Relaxed point defects in GaAl3P4 (P-43m)

Each is one defect in a periodic cell, named by the atoms that it adds and removes. Nearby atoms may have rearranged, and its site needn't be the most stable one. Unless it was free, the lattice is the bulk crystal's, which may come from another functional.

Be in place of one Al atom (Al17BeGa6P24, charge +1), relaxed in r2SCAN:
48
Lattice="-5.4738 -5.4738 5.4738 -5.4738 5.4738 5.4738 -5.4738 0 -10.9475" pbc="T T T"
P -6.89 -1.385 -9.513
Al -8.247 0.043 -8.159
P -6.857 1.445 -6.885
P -9.588 4.098 -6.824
Ga -5.44 0.093 -5.558
Al -8.246 2.695 -5.463
Al -8.213 -2.6 -5.397
P -6.698 -1.306 -4.178
P -9.609 1.343 -4.085
P -12.337 -1.409 -4.031
P -9.434 -3.558 -3.564
Al -8.173 -0.073 -2.846
Al -2.758 0.014 -2.78
Be -11.283 -2.714 -2.721
Al -10.923 2.741 -2.709
Al -5.481 2.723 -2.738
P -9.408 -1.906 -1.922
P -4.076 -1.353 -1.371
P -6.873 1.321 -1.405
P -9.559 4.13 -1.383
P -12.39 1.419 -1.346
Al -8.152 -2.814 -0.088
Ga -5.483 -0.005 -0.013
Al -8.188 2.745 -0.046
Ga -11.21 0.215 0.224
P -9.565 -4.06 1.329
P -6.866 -1.384 1.322
P -9.529 1.353 1.344
P -12.391 -1.371 1.402
P -4.131 1.359 1.373
P -6.843 4.096 1.368
Al -5.476 -2.727 2.717
Al -8.205 -0.046 2.74
Al -5.512 2.705 2.741
Al -10.902 2.76 2.726
Al -13.659 0.088 2.836
P -6.879 -4.066 4.096
P -9.569 -1.411 4.104
P -4.141 -1.356 4.12
P -12.164 1.327 4.133
P -6.866 1.34 4.124
Ga -5.751 5.261 5.28
Al -8.227 -2.726 5.529
Ga -10.88 -0.049 5.501
Ga -5.53 -0.041 5.526
Al -8.235 2.712 5.477
P -9.577 1.358 6.871
Al -8.222 -0.009 8.215

Be in place of one Al atom (Al35BeGa12P48, charge -1), relaxed in r2SCAN:
96
Lattice="5.4738 10.9475 5.4738 5.4738 5.4738 -10.9475 -5.4738 10.9475 -5.4738" pbc="T T T"
Ga 0.028 16.464 -16.376
P 1.297 17.871 -14.968
Al 2.741 10.945 -13.676
Al 0.002 13.692 -13.683
Al 2.699 16.451 -13.708
P 4.108 12.31 -12.307
P 1.368 15.058 -12.318
P 4.094 17.791 -12.322
P 4.086 23.254 -12.325
Al 2.729 13.683 -10.953
Ga -0.028 16.462 -10.99
Al 2.701 19.179 -10.986
Al 2.776 8.232 -10.908
Ga 5.448 10.905 -10.903
Ga 0.006 10.951 -10.945
Al -2.732 13.688 -10.946
Ga 5.468 21.9 -10.946
P 1.385 12.306 -9.567
P 4.104 15.048 -9.582
P -1.362 15.059 -9.586
P 1.371 17.791 -9.587
P 4.098 20.52 -9.588
P 6.846 23.263 -9.573
P 4.183 9.494 -9.494
Al 2.777 5.505 -8.187
Al 0.009 8.206 -8.211
Be 5.476 8.206 -8.21
Al -2.737 10.942 -8.202
Al 2.774 10.901 -8.229
Al 8.173 10.903 -8.191
Al -0.001 13.68 -8.213
Al 5.474 13.675 -8.211
Al 2.731 16.419 -8.221
Al 8.217 16.421 -8.2
Al 5.476 19.16 -8.209
Al 2.739 21.893 -8.219
P 4.178 6.925 -6.929
P 6.767 9.494 -6.927
P 1.37 9.575 -6.842
P -1.383 12.325 -6.836
P 4.102 12.312 -6.849
P 6.843 15.048 -6.842
P 1.37 15.052 -6.843
P 4.101 17.789 -6.849
P 9.577 17.792 -6.836
P 1.37 20.526 -6.845
P 6.852 20.522 -6.832
P 4.102 23.265 -6.848
Ga 0.008 5.474 -5.473
Al -2.736 8.214 -5.469
Al 2.774 8.186 -5.514
Ga -0.002 10.943 -5.478
Ga 5.5 10.903 -5.52
Al 2.739 13.674 -5.479
Al 8.219 13.684 -5.466
Ga -0.006 16.419 -5.471
Ga 5.482 16.426 -5.47
Al 2.739 19.157 -5.473
Al -2.775 13.661 -5.435
P 1.383 6.85 -4.112
P -1.376 9.584 -4.097
P 4.106 9.574 -4.114
P 1.369 12.317 -4.101
P 6.843 12.304 -4.12
P -1.373 15.049 -4.106
P 4.105 15.05 -4.108
P 9.581 15.058 -4.103
P 1.369 17.795 -4.1
P 6.854 17.79 -4.101
P 4.105 20.525 -4.103
Al 0.002 2.734 -2.725
Al 2.732 5.462 -2.737
Al 0 8.204 -2.737
Al 5.476 8.208 -2.748
Al 2.742 10.938 -2.746
Al -0.008 13.682 -2.736
Al 5.487 13.681 -2.747
Al 2.738 16.418 -2.737
Al -0.006 19.157 -2.724
P 1.369 4.102 -1.362
P 4.103 6.845 -1.378
P 1.372 9.577 -1.37
P 4.103 12.322 -1.377
P 1.369 15.052 -1.368
P 6.853 15.056 -1.376
P 4.101 17.792 -1.37
P 1.363 20.532 -1.357
Al 2.733 8.201 0.002
Ga -0.006 10.95 -0.006
Ga 5.474 10.949 0
Al 2.738 13.683 0.003
P 1.372 6.838 1.372
P 4.103 9.577 1.369
P 1.372 12.313 1.373
P 6.847 12.318 1.372
P 4.108 15.051 1.369

Mg in place of one Ga atom (Al18Ga5MgP24, charge +1), loosely relaxed in r2SCAN:
48
Lattice="-5.4738 -5.4738 5.4738 -5.4738 5.4738 5.4738 -5.4738 0 -10.9475" pbc="T T T"
P -6.887 1.355 -6.866
Al -8.113 -2.781 -5.597
Ga -5.479 -0.014 -5.521
Ga -10.945 0 -5.423
Al -8.108 2.792 -5.389
P -9.31 -4.581 -4.587
P -6.833 -1.404 -4.15
P -4.126 1.343 -4.166
P -9.526 1.384 -4.138
Al -8.172 -0.008 -2.79
Al -2.816 0.023 -2.754
Al -10.854 2.763 -2.769
Al -11.063 -2.717 -2.718
Al -13.63 0.12 -2.669
Al -5.382 2.686 -2.703
P -9.531 -1.433 -1.464
P -6.847 -4.093 -1.409
P -12.13 1.39 -1.413
P -6.837 1.37 -1.389
P -9.529 4.141 -1.406
P -4.12 -1.367 -1.349
P -14.816 -0.85 -0.835
Al -8.204 -2.759 -0.022
Ga -10.882 -0.041 -0.025
Ga -5.515 0.011 0.001
Mg -0.584 -0.004 0.011
Al -8.211 2.736 -0.029
P -6.869 -1.35 1.35
P -9.545 1.366 1.35
P -12.135 -1.43 1.406
P -4.123 1.401 1.419
P -6.888 4.14 1.375
P -1.563 -1.526 1.564
Al -5.527 -2.713 2.731
Al -13.558 -0.087 2.681
Al -8.216 0.003 2.745
Al -5.677 2.643 2.661
Al -10.932 2.734 2.714
Al -2.839 -0.039 2.808
P -7.063 -3.934 3.975
P -9.613 -1.319 4.129
P -4.172 -1.403 4.163
P -6.877 1.371 4.187
Al -8.287 -2.667 5.483
Ga -10.993 0.015 5.464
Al -8.307 2.705 5.545
P -6.895 -1.35 6.87
P -9.651 1.33 6.887

Mg in place of one Ga atom (Al18Ga5MgP24, charge +2, atomic moments summing to 0.5 μB), loosely relaxed in r2SCAN:
48
Lattice="-5.4738 -5.4738 5.4738 -5.4738 5.4738 5.4738 -5.4738 0 -10.9475" pbc="T T T"
P -6.885 1.374 -6.852
Al -8.117 -2.773 -5.579
Ga -5.486 -0.022 -5.514
Ga -10.955 0.007 -5.408
Al -8.132 2.806 -5.382
P -9.357 -4.53 -4.536
P -4.125 1.359 -4.162
P -12.355 -1.359 -4.06
P -6.835 -1.4 -4.144
P -9.532 1.381 -4.129
Al -11.018 -2.782 -2.769
Al -8.173 -0.011 -2.783
Al -2.832 -0.025 -2.776
Al -10.852 2.762 -2.762
Al -13.638 0.108 -2.656
Al -5.403 2.692 -2.708
P -9.535 -1.45 -1.477
P -4.127 -1.378 -1.352
P -12.15 1.385 -1.398
P -6.838 1.368 -1.383
P -9.537 4.143 -1.398
P -14.867 -0.825 -0.817
Al -8.201 -2.758 -0.033
Ga -10.88 -0.056 -0.038
Ga -5.507 0.015 -0.007
Mg -0.644 0.017 0.01
Al -8.216 2.728 -0.032
P -6.869 -1.347 1.34
P -9.549 1.358 1.34
P -12.153 -1.416 1.404
P -4.12 1.395 1.421
P -6.88 4.135 1.364
P -1.6 -1.537 1.588
Al -5.498 -2.702 2.708
Al -13.571 -0.081 2.693
Al -8.21 0.007 2.737
Al -5.686 2.63 2.651
Al -10.935 2.721 2.705
Al -2.848 -0.016 2.836
P -7.121 -3.884 3.917
P -9.608 -1.318 4.113
P -12.317 1.377 4.063
P -4.18 -1.406 4.178
P -6.876 1.367 4.185
Al -8.301 -2.642 5.517
Ga -10.996 0.013 5.454
Al -8.311 2.695 5.524
P -9.641 1.318 6.885

Mg in place of one Ga atom (Al36Ga11MgP48, charge -1), relaxed in r2SCAN:
96
Lattice="5.4738 10.9475 5.4738 5.4738 5.4738 -10.9475 -5.4738 10.9475 -5.4738" pbc="T T T"
P 1.366 15.049 -12.327
Al 2.73 13.683 -10.956
Ga -0.003 16.419 -10.957
Al 2.736 19.157 -10.949
P 4.103 9.568 -9.58
P 1.371 12.312 -9.583
P -1.37 15.048 -9.582
P 4.108 15.041 -9.585
P 1.37 17.786 -9.577
P 4.106 20.524 -9.58
Al 5.496 8.214 -8.202
Al 2.737 10.935 -8.218
Al -0.004 13.671 -8.216
Al 5.478 13.68 -8.205
Al 2.742 16.41 -8.219
Al 5.477 19.154 -8.213
Al 2.736 21.888 -8.208
Al 5.445 24.619 -8.204
P 4.097 6.841 -6.854
P -1.379 12.316 -6.851
P 1.37 15.043 -6.857
P 4.104 17.784 -6.85
P 1.368 9.574 -6.844
P 6.838 9.594 -6.825
P 4.096 12.312 -6.846
P 6.849 15.044 -6.844
P 1.366 20.52 -6.844
P 6.832 20.535 -6.847
P 4.097 23.249 -6.827
Al 2.733 8.197 -5.477
Ga -0.01 10.944 -5.477
Ga 5.463 10.945 -5.461
Al -2.729 13.688 -5.451
Al 2.735 13.681 -5.476
Ga 0.013 16.419 -5.485
Ga 5.484 16.417 -5.475
Al 2.747 19.156 -5.477
Al 8.205 19.158 -5.499
Ga 5.474 21.89 -5.481
Al 8.199 13.669 -5.445
P 1.366 6.839 -4.103
P -1.378 9.575 -4.108
P 4.092 9.569 -4.104
P 1.37 12.313 -4.106
P 6.82 12.299 -4.092
P 4.105 15.047 -4.108
P -1.351 15.068 -4.111
P 1.382 17.774 -4.128
P 6.852 17.787 -4.102
P 4.128 20.52 -4.121
P -4.043 12.381 -4.043
P 9.512 14.983 -4.043
Al 2.731 5.461 -2.737
Al -0.008 8.209 -2.744
Al 5.472 8.206 -2.739
Al 2.728 10.937 -2.733
Al -2.734 10.967 -2.734
Al -0.001 13.683 -2.738
Al 5.472 13.683 -2.728
Al -2.731 16.418 -2.732
Al 2.74 16.415 -2.738
Al 8.201 16.386 -2.73
Al 0.028 19.142 -2.749
Al 5.477 19.147 -2.744
Al 2.746 21.86 -2.747
P 1.368 4.095 -1.372
P -1.375 6.841 -1.375
P 4.102 6.838 -1.378
P 1.364 9.567 -1.366
P -1.36 12.316 -1.361
P 4.097 12.311 -1.372
P 1.368 15.05 -1.368
P -1.374 17.799 -1.374
P 4.121 17.774 -1.377
P 1.432 20.457 -1.437
P 6.828 15.047 -1.347
Ga -0.002 5.464 -0.002
Al 2.743 8.206 0.004
Ga 0 10.95 0
Ga 5.472 10.944 0.008
Al 2.735 13.681 0.003
Al 8.203 13.672 0.004
Ga 0 16.431 -0.001
Ga 5.468 16.415 0.001
Al 2.744 19.146 -0.03
Mg 0.001 21.886 0.001
P 1.37 6.839 1.369
P 4.105 9.571 1.375
P 1.36 12.311 1.359
P 6.845 12.31 1.378
P 4.1 15.063 1.358
P 1.372 17.799 1.37
Al 2.734 10.963 2.734
Al 5.449 13.684 2.73
Al 2.729 16.417 2.73
P 4.043 12.375 4.042

V in place of one Al atom (Al17Ga6P24V, charge +2), relaxed in r2SCAN:
48
Lattice="-5.4738 -5.4738 5.4738 -5.4738 5.4738 5.4738 -5.4738 0 -10.9475" pbc="T T T"
P -6.796 1.406 -6.873
Al -8.198 -2.687 -5.493
Ga -10.902 0.029 -5.513
Al -8.225 2.786 -5.455
Ga -5.404 -0.026 -5.445
P -9.635 -4.062 -4.069
P -12.275 -1.394 -4.073
P -6.836 -1.363 -4.111
P -9.571 1.373 -4.114
Al -8.188 0.019 -2.774
V -10.952 -2.727 -2.732
Al -13.71 0.019 -2.701
Al -2.736 -0.011 -2.738
Al -10.949 2.741 -2.737
Al -5.48 2.733 -2.717
P -9.622 -1.392 -1.398
P -4.101 -1.372 -1.373
P -12.329 1.377 -1.359
P -6.849 1.353 -1.365
P -9.573 4.087 -1.369
Al -8.189 -2.776 0.013
Ga -10.995 0.03 0.037
Ga -5.476 -0.017 -0.008
Ga -0.071 -0.025 -0.031
Al -8.198 2.725 0.008
P -9.579 -4.093 1.381
P -12.328 -1.357 1.389
P -6.849 -1.371 1.358
P -9.564 1.355 1.366
P -4.122 1.37 1.371
P -6.846 4.102 1.37
Al -5.471 -2.74 2.716
Al -8.212 -0.022 2.737
Al -2.746 -0.004 2.684
Al -10.931 2.732 2.733
Al -5.493 2.732 2.741
Al -13.678 -0.002 2.789
P -6.846 -4.091 4.093
P -9.574 -1.374 4.114
P -4.096 -1.36 4.088
P -12.302 1.371 4.104
P -6.859 1.354 4.109
P -4.117 4.11 4.111
Al -8.235 -2.776 5.462
Ga -10.946 -0.016 5.478
Al -8.226 2.724 5.465
P -9.575 1.354 6.839
P -6.85 4.088 6.84

V in place of one Al atom (Al17Ga6P24V, atomic moments summing to 1.8 μB), relaxed in r2SCAN:
48
Lattice="-5.4738 -5.4738 5.4738 -5.4738 5.4738 5.4738 -5.4738 0 -10.9475" pbc="T T T"
P -6.859 1.352 -6.828
Al -8.209 -2.735 -5.479
Ga -5.47 -0.014 -5.467
Al -8.216 2.741 -5.467
P -9.571 -4.118 -4.113
P -6.85 -1.371 -4.1
P -9.581 1.369 -4.107
P -4.104 1.367 -4.105
V -10.953 -2.734 -2.733
Al -5.478 -2.737 -2.736
Al -8.205 0.012 -2.74
Al -2.74 0 -2.736
Al -10.947 2.737 -2.738
Al -5.473 2.734 -2.738
P -6.842 -4.106 -1.366
P -9.567 -1.356 -1.359
P -4.106 -1.374 -1.372
P -12.317 1.373 -1.37
P -6.839 1.372 -1.364
P -9.576 4.098 -1.369
Al -8.206 -2.74 0.006
Ga -10.951 0.007 0.006
Ga -5.472 -0.006 -0.001
Al -8.21 2.736 0.002
P -12.315 -1.37 1.372
P -6.843 -1.369 1.373
P -9.577 1.372 1.374
P -4.108 1.369 1.366
P -6.845 4.105 1.372
Al -5.476 -2.737 2.739
Al -13.681 -0.004 2.743
Al -8.21 0 2.736
Al -2.742 -0.005 2.729
Al -5.476 2.736 2.734
P -6.845 -4.107 4.102
P -9.578 -1.369 4.098
P -4.105 -1.37 4.104
P -6.848 1.374 4.102
P -4.103 4.101 4.098
Al -8.217 -2.742 5.465
Ga -10.949 -0.007 5.472
Ga -5.474 0.004 5.465
Al -8.215 2.736 5.475
Ga -5.478 5.462 5.467
P -6.861 -1.356 6.833
P -9.586 1.372 6.84
P -6.845 4.099 6.843
Al -8.22 0.012 8.214

V in place of one Al atom (Al17Ga6P24V, charge -2, atomic moments summing to 2.6 μB), relaxed in r2SCAN:
48
Lattice="-5.4738 -5.4738 5.4738 -5.4738 5.4738 5.4738 -5.4738 0 -10.9475" pbc="T T T"
P -6.839 -1.351 -9.576
Al -8.204 0.018 -8.186
P -9.562 -1.385 -6.837
P -6.875 1.356 -6.804
Al -8.202 -2.777 -5.472
Ga -5.514 0.006 -5.463
Al -8.22 2.698 -5.474
P -9.553 -4.105 -4.134
P -6.854 -1.397 -4.085
P -9.594 1.351 -4.094
P -4.102 1.366 -4.101
V -10.961 -2.732 -2.731
Al -5.481 -2.74 -2.724
Al -8.231 -0.026 -2.718
Al -2.74 0.004 -2.736
Al -10.95 2.726 -2.737
P -6.85 -4.101 -1.358
P -4.109 -1.364 -1.362
P -12.301 1.348 -1.38
P -6.846 1.38 -1.374
P -9.587 4.121 -1.371
P -9.54 -1.374 -1.329
Al -8.212 -2.718 0.012
Ga -16.382 0.009 -0.005
Ga -10.924 -0.028 -0.003
Ga -5.483 0.01 0.007
Al -8.22 2.751 -0.012
P -12.335 -1.381 1.365
P -6.832 -1.365 1.398
P -9.576 1.391 1.377
P -4.1 1.374 1.36
P -6.843 4.112 1.364
Al -10.959 -2.732 2.718
Al -13.698 0.021 2.713
Al -8.211 0.02 2.737
Al -5.471 2.739 2.725
Al -5.466 -2.734 2.756
P -6.848 -4.109 4.102
P -9.593 -1.364 4.076
P -6.847 1.394 4.094
P -4.095 4.081 4.088
Al -8.213 -2.717 5.459
Ga -10.943 0.008 5.464
Ga -5.492 -0.024 5.471
Al -8.203 2.751 5.484
P -6.877 -1.368 6.791
P -9.578 1.378 6.846
Al -8.191 -0.026 8.188

V in place of one Al atom (Al17Ga6P24V, charge -1, atomic moments summing to 2.3 μB), relaxed in r2SCAN:
48
Lattice="-5.4738 -5.4738 5.4738 -5.4738 5.4738 5.4738 -5.4738 0 -10.9475" pbc="T T T"
P -6.942 1.332 -6.77
Al -8.18 -2.744 -5.494
Ga -5.484 -0.003 -5.474
Al -8.249 2.733 -5.451
P -9.504 -4.119 -4.163
P -12.315 -1.373 -4.083
P -6.842 -1.371 -4.097
P -9.601 1.36 -4.087
V -10.959 -2.845 -2.717
Al -5.475 -2.735 -2.736
Al -8.212 0.001 -2.727
Al -2.739 0.008 -2.736
Al -10.95 2.738 -2.736
P -6.841 -4.104 -1.367
P -9.567 -1.367 -1.394
P -4.105 -1.367 -1.369
P -12.298 1.359 -1.387
P -6.831 1.385 -1.377
P -9.569 4.115 -1.379
Al -8.215 -2.71 -0.019
Ga -16.411 0.004 0.002
Ga -10.919 -0.017 -0.021
Ga -5.477 0.006 0.001
Al -8.21 2.744 -0.009
P -9.565 -4.1 1.358
P -12.307 -1.378 1.356
P -6.845 -1.365 1.374
P -1.38 -1.358 1.378
P -9.572 1.383 1.372
P -4.109 1.373 1.368
P -6.846 4.111 1.367
Al -10.937 -2.732 2.722
Al -5.487 -2.736 2.749
Al -13.667 0.001 2.711
Al -8.21 0.013 2.736
Al -5.477 2.743 2.735
Al -2.767 -0.008 2.758
P -6.859 -4.099 4.116
P -9.576 -1.365 4.097
P -4.12 -1.385 4.119
P -6.85 1.385 4.099
P -4.109 4.106 4.096
Al -8.206 -2.708 5.494
Ga -10.944 0.005 5.47
Ga -5.502 -0.015 5.489
Al -8.212 2.744 5.482
P -9.588 1.381 6.85
Al -8.204 -0.006 8.196

V in place of one Al atom (Al17Ga6P24V, charge +1, atomic moments summing to 1 μB), relaxed in r2SCAN:
48
Lattice="-5.4738 -5.4738 5.4738 -5.4738 5.4738 5.4738 -5.4738 0 -10.9475" pbc="T T T"
P -6.81 1.356 -6.862
Al -8.215 -2.712 -5.473
Ga -5.441 -0.021 -5.454
Al -8.209 2.762 -5.473
P -9.621 -4.114 -4.08
P -12.283 -1.354 -4.089
P -6.843 -1.372 -4.101
P -9.569 1.376 -4.115
Al -8.195 0.017 -2.76
V -10.953 -2.728 -2.732
Al -13.703 0.017 -2.715
Al -2.738 -0.001 -2.737
Al -10.949 2.74 -2.737
Al -5.473 2.735 -2.723
P -9.614 -1.354 -1.384
P -4.102 -1.371 -1.374
P -12.331 1.38 -1.357
P -6.844 1.362 -1.365
P -9.575 4.091 -1.364
Al -8.21 -2.758 0
Ga -10.978 0.025 0.028
Ga -5.474 -0.012 -0.007
Al -8.204 2.73 0.006
P -9.579 -4.099 1.376
P -12.32 -1.367 1.381
P -6.854 -1.369 1.358
P -9.572 1.367 1.373
P -4.113 1.368 1.367
P -6.846 4.103 1.373
Al -5.478 -2.739 2.722
Al -8.211 -0.008 2.737
Al -2.746 -0.01 2.704
Al -10.942 2.733 2.739
Al -5.482 2.733 2.735
Al -13.678 -0.009 2.77
P -6.846 -4.098 4.098
P -9.569 -1.37 4.113
P -4.104 -1.371 4.094
P -12.311 1.368 4.107
P -6.85 1.367 4.102
P -4.108 4.102 4.102
Ga -5.445 0.023 5.443
Al -8.215 -2.757 5.474
Ga -10.949 -0.012 5.477
Al -8.22 2.73 5.468
Ga -5.509 5.456 5.452
P -9.58 1.363 6.838
P -6.848 4.091 6.837

Cr in place of one Al atom (Al17CrGa6P24, charge +1, atomic moments summing to 1.9 μB), relaxed in r2SCAN:
48
Lattice="-5.4738 -5.4738 5.4738 -5.4738 5.4738 5.4738 -5.4738 0 -10.9475" pbc="T T T"
P -6.817 1.392 -6.864
P -9.586 4.114 -6.832
Al -8.213 -2.702 -5.479
Ga -10.916 0.012 -5.49
Ga -5.433 -0.006 -5.468
Al -8.212 2.769 -5.467
P -9.614 -4.074 -4.077
P -12.289 -1.387 -4.082
P -6.837 -1.361 -4.112
P -9.571 1.378 -4.113
P -4.106 1.374 -4.094
Al -8.204 0.009 -2.765
Cr -10.953 -2.726 -2.731
Al -13.692 0.008 -2.709
Al -2.736 -0.007 -2.738
Al -10.951 2.738 -2.736
Al -5.48 2.734 -2.723
P -9.608 -1.387 -1.391
P -4.103 -1.375 -1.375
P -12.33 1.38 -1.357
P -6.851 1.354 -1.367
P -9.575 4.09 -1.367
Al -8.206 -2.766 0.003
Ga -10.981 0.013 0.014
Ga -5.475 -0.015 -0.006
Ga -0.043 -0.003 -0.006
Al -8.203 2.728 0.004
P -12.328 -1.357 1.386
P -6.853 -1.373 1.36
P -9.572 1.356 1.363
P -4.12 1.37 1.37
P -6.843 4.099 1.372
Al -5.471 -2.741 2.72
Al -8.213 -0.014 2.737
Al -2.736 0.005 2.702
Al -10.939 2.733 2.729
Al -5.483 2.735 2.747
Al -13.69 0.007 2.772
P -6.844 -4.098 4.093
P -9.571 -1.376 4.113
P -4.099 -1.359 4.089
P -12.305 1.37 4.104
P -6.851 1.354 4.11
Al -8.218 -2.766 5.472
Ga -10.947 -0.013 5.476
Al -8.219 2.727 5.468
P -9.571 1.354 6.84
P -6.85 4.091 6.84

Cr in place of one Al atom (Al17CrGa6P24, charge -1, atomic moments summing to 3.1 μB), relaxed in r2SCAN:
48
Lattice="-5.4738 -5.4738 5.4738 -5.4738 5.4738 5.4738 -5.4738 0 -10.9475" pbc="T T T"
P -6.837 -1.345 -9.572
Al -8.199 0.035 -8.19
P -9.557 -1.37 -6.846
P -6.884 1.405 -6.798
Ga -10.923 -5.444 -5.473
Al -8.176 -2.757 -5.5
Ga -5.502 0.027 -5.476
Al -8.248 2.716 -5.447
P -9.54 -4.068 -4.147
P -6.837 -1.379 -4.101
P -9.605 1.342 -4.082
P -4.103 1.367 -4.095
Al -5.497 2.735 -2.754
Cr -10.95 -2.729 -2.736
Al -5.473 -2.739 -2.731
Al -8.227 -0.037 -2.719
Al -2.739 -0.002 -2.737
Al -10.95 2.736 -2.737
P -6.843 -4.1 -1.359
P -4.102 -1.371 -1.363
P -12.295 1.342 -1.391
P -6.851 1.364 -1.373
P -9.587 4.127 -1.375
P -9.531 -1.406 -1.318
Al -8.187 -2.73 0.036
Ga -10.927 -0.037 -0.009
Ga -5.478 0 0.007
Al -8.221 2.746 -0.016
P -12.34 -1.368 1.37
P -6.824 -1.366 1.402
P -9.578 1.377 1.367
P -4.108 1.375 1.36
P -6.848 4.103 1.363
Al -13.698 0.035 2.717
Al -8.213 0.012 2.738
Al -5.477 2.736 2.734
Al -5.456 -2.738 2.753
P -6.849 -4.105 4.095
P -9.602 -1.368 4.072
P -6.846 1.376 4.108
P -4.112 4.095 4.103
Al -8.237 -2.729 5.439
Ga -10.945 -0.001 5.467
Ga -5.494 -0.038 5.48
Al -8.202 2.746 5.49
P -6.892 -1.404 6.791
P -9.574 1.365 6.847
Al -8.198 -0.036 8.191

Cr in place of one Al atom (Al17CrGa6P24, charge -3, atomic moments summing to 3.3 μB), relaxed in r2SCAN:
48
Lattice="-5.4738 -5.4738 5.4738 -5.4738 5.4738 5.4738 -5.4738 0 -10.9475" pbc="T T T"
P -6.838 -1.358 -9.577
Al -8.2 0.009 -8.176
P -9.581 -1.383 -6.838
P -6.861 1.341 -6.822
Al -8.229 -2.783 -5.455
Ga -5.523 -0.005 -5.475
Al -8.198 2.69 -5.498
P -9.562 -4.125 -4.119
P -6.863 -1.39 -4.076
P -9.581 1.375 -4.095
P -4.105 1.357 -4.107
Cr -10.959 -2.722 -2.735
Al -5.494 -2.736 -2.724
Al -8.23 -0.006 -2.703
Al -2.741 -0.008 -2.737
Al -10.953 2.72 -2.739
P -6.854 -4.115 -1.36
P -4.107 -1.376 -1.366
P -12.317 1.373 -1.376
P -6.831 1.381 -1.365
P -9.584 4.11 -1.374
P -9.552 -1.341 -1.336
Al -8.233 -2.704 -0.01
Ga -16.37 0.008 0
Ga -10.928 -0.01 -0.011
Ga -5.474 -0.015 0.007
Al -8.224 2.752 -0.012
P -12.318 -1.386 1.36
P -6.841 -1.37 1.391
P -9.58 1.389 1.387
P -4.094 1.363 1.364
P -6.848 4.1 1.369
Al -10.952 -2.729 2.718
Al -13.695 0.004 2.702
Al -8.215 0.003 2.738
Al -5.457 2.739 2.727
Al -5.473 -2.732 2.758
P -6.848 -4.114 4.105
P -9.587 -1.374 4.087
P -6.846 1.394 4.086
Al -8.187 -2.707 5.487
Ga -10.948 -0.018 5.469
Ga -5.494 0.002 5.48
Al -8.198 2.749 5.489
P -6.868 -1.333 6.802
P -9.593 1.385 6.84
Al -8.19 0 8.173
P -9.558 -1.385 9.548

Cr in place of one Al atom (Al17CrGa6P24, charge -2, atomic moments summing to 3.5 μB), relaxed in r2SCAN:
48
Lattice="-5.4738 -5.4738 5.4738 -5.4738 5.4738 5.4738 -5.4738 0 -10.9475" pbc="T T T"
P -6.841 -1.366 -9.577
Al -8.197 0 -8.171
P -6.856 1.332 -6.82
Al -8.233 -2.779 -5.451
Ga -5.526 -0.014 -5.472
Al -8.191 2.693 -5.496
P -9.568 -4.14 -4.127
P -6.866 -1.393 -4.074
P -9.583 1.37 -4.101
P -4.108 1.358 -4.109
Cr -10.952 -2.73 -2.734
Al -5.493 -2.737 -2.718
Al -8.237 -0.008 -2.706
Al -2.739 0.007 -2.737
Al -10.95 2.723 -2.737
P -6.862 -4.108 -1.364
P -4.108 -1.367 -1.364
P -12.316 1.37 -1.372
P -6.834 1.386 -1.37
P -9.584 4.106 -1.371
P -9.559 -1.337 -1.336
Al -8.237 -2.706 -0.01
Ga -16.372 -0.013 -0.003
Ga -10.926 -0.007 -0.009
Ga -5.476 0.009 0.009
Al -8.22 2.745 -0.007
P -12.314 -1.386 1.36
P -6.845 -1.366 1.386
P -9.583 1.396 1.389
P -4.088 1.366 1.366
P -6.842 4.108 1.365
Al -10.945 -2.733 2.72
Al -13.701 0 2.698
Al -8.212 0.021 2.738
Al -5.458 2.739 2.72
Al -5.483 -2.734 2.754
P -6.845 -4.116 4.11
P -9.581 -1.368 4.089
P -4.11 -1.388 4.112
P -6.839 1.397 4.085
Al -8.187 -2.706 5.485
Ga -10.949 0.009 5.463
Ga -5.495 -0.008 5.48
Al -8.204 2.744 5.481
P -6.862 -1.337 6.808
P -9.591 1.385 6.844
Al -8.186 -0.009 8.178
P -9.556 -1.392 9.548

Cr in place of one Al atom (Al17CrGa6P24, atomic moments summing to 2.6 μB), relaxed in r2SCAN:
48
Lattice="-5.4738 -5.4738 5.4738 -5.4738 5.4738 5.4738 -5.4738 0 -10.9475" pbc="T T T"
P -6.857 -1.351 -9.56
P -6.918 1.407 -6.818
Al -8.163 -2.724 -5.504
Ga -5.461 0.033 -5.502
Ga -10.962 -5.443 -5.449
Ga -10.96 -0.03 -5.444
Al -8.26 2.749 -5.441
P -9.501 -4.075 -4.129
P -6.818 -1.352 -4.126
P -9.6 1.36 -4.087
P -12.33 -1.396 -4.042
Al -8.196 -0.002 -2.757
Cr -10.949 -2.816 -2.743
Al -2.736 0.003 -2.737
Al -10.95 2.746 -2.737
P -9.577 -1.402 -1.43
P -4.098 -1.374 -1.373
P -12.299 1.361 -1.385
P -6.842 1.368 -1.377
P -9.568 4.121 -1.387
Al -8.202 -2.742 -0.026
Ga -10.937 -0.029 -0.031
Ga -5.48 -0.009 -0.006
Al -8.212 2.741 -0.013
P -9.563 -4.094 1.36
P -12.306 -1.378 1.361
P -6.854 -1.372 1.363
P -9.57 1.359 1.352
P -4.132 1.366 1.376
P -6.849 4.1 1.373
Al -10.939 -2.742 2.732
Al -5.486 -2.738 2.741
Al -13.654 0.006 2.727
Al -8.214 -0.003 2.737
Al -2.767 0.009 2.749
Al -10.935 2.737 2.719
Al -5.49 2.736 2.757
P -6.86 -4.092 4.116
P -9.572 -1.375 4.109
P -4.116 -1.378 4.114
P -12.293 1.367 4.099
P -6.855 1.356 4.123
P -4.131 4.119 4.126
Al -8.225 -2.741 5.5
Ga -10.942 -0.007 5.477
Al -8.212 2.741 5.486
P -9.584 1.371 6.852
Al -8.231 0.002 8.23
